Relaxed surfaces of BaZrN2 (P4/nmm)

Miller indices refer to the conventional cell with roughly a = 4.1 Å, c = 8.2 Å. A slab's termination, or an adsorbate's site, needn't be the most stable one. Unless it was free, the lattice is the bulk crystal's, which may come from another functional.

A (001) slab (4 Ba, 8 N and 4 Zr atoms), relaxed in LDA:
16
Lattice="4.1071 0 0 0 4.1071 0 0 0 29.775" pbc="T T F"
Ba 1.027 1.027 7.845
N 3.08 3.08 8.085
Zr 3.08 3.08 10.048
N 3.08 1.027 10.771
N 1.027 3.08 10.771
Zr 1.027 1.027 11.491
N 1.027 1.027 13.468
Ba 3.08 3.08 13.63
Ba 1.027 1.027 16.145
N 3.08 3.08 16.307
Zr 3.08 3.08 18.284
N 3.08 1.027 19.004
N 1.027 3.08 19.004
Zr 1.027 1.027 19.727
N 1.027 1.027 21.69
Ba 3.08 3.08 21.93
